Relaxed crystal structures

PuPb3 (Pm-3m), relaxed in r2SCAN:
{"group": "Pm-3m", "cell": {"a": 4.863}, "sites": [["Pu", "1a", 0, 0, 0], ["Pb", "3c", 0, 0.5, 0.5]]}
